Relaxed structures from a DFT study of the reaction O-HfCl3* + MeOH → O-HfCl2(OMe)* + HCl (co-reactant's ligand exchange; following O-H* + HfCl4 → O-HfCl3* + HCl; the grafted Hf is bonded to one O and one OH of the surface) on α-cristobalite SiO2(101) with 4.9 single silanols per nm²

They can include metastable forms and reference structures, such as a clean host or a free molecule. Learned potentials proposed many of the starting structures, and made any amorphous part.

A slab (CCl2H18HfO65Si32), relaxed in r2SCAN+rVV10 with the first 40 atoms held:
119
Lattice="12.8567 0 0 -2.0524 12.6918 0 0 0 27.5" pbc="T T F"
H 7.08 2.814 6
H 3.353 5.987 6
H -0.375 9.16 6
H 8.755 12.333 6
H 1.73 0.184 6.474
H 10.859 3.357 6.474
H 7.132 6.53 6.474
H 3.405 9.703 6.474
O 5.86 1.102 7.332
O 2.133 4.275 7.332
O 11.262 7.448 7.332
O 7.535 10.621 7.332
Si 6.589 2.542 7.355
Si 2.862 5.715 7.355
Si -0.866 8.888 7.355
Si 8.264 12.061 7.355
Si 2.254 0.295 7.843
O 9.267 0.518 7.773
Si 11.383 3.467 7.843
O 5.539 3.691 7.773
Si 7.656 6.64 7.843
O 1.812 6.864 7.773
Si 3.929 9.813 7.843
O 10.941 10.037 7.773
O 0 2.816 7.898
O 9.129 5.989 7.898
O 5.402 9.162 7.898
O 1.675 12.335 7.898
Si 5.232 0.017 8.345
O 2.383 1.84 8.29
Si 1.505 3.19 8.345
O 11.512 5.013 8.29
Si 10.634 6.363 8.345
O 7.785 8.186 8.29
Si 6.907 9.536 8.345
O 4.058 11.358 8.29
O 7.806 2.577 8.414
O 4.078 5.75 8.414
O 0.351 8.923 8.414
O 9.481 12.096 8.414
Si 1.646 8.062 8.845
Si 9.107 1.72 8.852
O 10.408 2.675 8.864
Si 5.377 4.894 8.854
O 6.681 5.847 8.863
O 2.951 9.018 8.866
Si 10.783 11.238 8.851
O -0.774 12.196 8.862
O 5.237 0.653 9.833
O 1.535 3.839 9.818
O 10.64 7.007 9.824
O 6.948 10.153 9.835
O 1.412 7.456 10.322
O 10.612 10.662 10.348
O 8.925 1.146 10.355
O 5.185 4.336 10.358
O 0.084 2.166 11.22
Si 4.575 0.413 11.283
Si 0.863 3.586 11.257
O 9.22 5.344 11.266
Si 9.993 6.768 11.281
O 5.47 8.498 11.252
Si 6.293 9.889 11.281
O 1.744 11.686 11.257
O -0.161 4.785 11.593
O 8.978 7.973 11.636
O 5.28 11.117 11.597
O 3.586 1.623 11.669
Si 1.926 7.644 11.841
Si 9.427 1.362 11.881
Si 5.677 4.545 11.889
Si 11.096 10.878 11.879
O 3.395 7.008 12.019
O 10.894 0.745 12.123
O 7.143 3.911 12.102
O -0.299 10.237 12.13
O 2.079 9.213 12.2
O -1.621 12.447 12.239
O 9.52 2.92 12.269
O 5.797 6.105 12.29
O 5.762 0.397 12.396
Si 12.444 1.124 12.364
O 2.021 3.603 12.381
Si 8.681 4.298 12.388
O 11.173 6.786 12.384
Si 4.909 7.452 12.366
O 7.426 9.906 12.43
Si 1.255 10.594 12.357
Si -0.385 5.901 12.749
Si 5.058 12.273 12.691
O 8.377 0.556 12.831
Si 3.351 2.781 12.789
O 4.631 3.765 12.844
O 0.9 6.885 12.833
Si 8.793 9.097 12.797
O 10.024 10.141 12.827
O -0.195 1.81 13.825
O 5.097 8.111 13.83
O 1.614 11.195 13.814
O 8.83 4.956 13.863
O 4.729 11.501 14.139
H 0.687 1.726 14.212
O 2.992 2.155 14.238
H 9.724 5.061 14.211
O -0.727 5.179 14.164
H -0.384 4.291 14.31
O 8.705 8.447 14.269
H 4.41 8.584 14.33
H 8.181 7.649 14.385
H 5.312 10.763 14.368
H 3.7 1.824 14.811
Hf 2.747 11.289 15.368
O 3.698 9.612 15.689
Cl 5.365 0.847 15.979
H 4.207 7.731 16.364
C 3.744 8.645 16.739
H 2.735 8.427 17.092
Cl 1.188 10.929 17.073
H 4.341 9.025 17.57
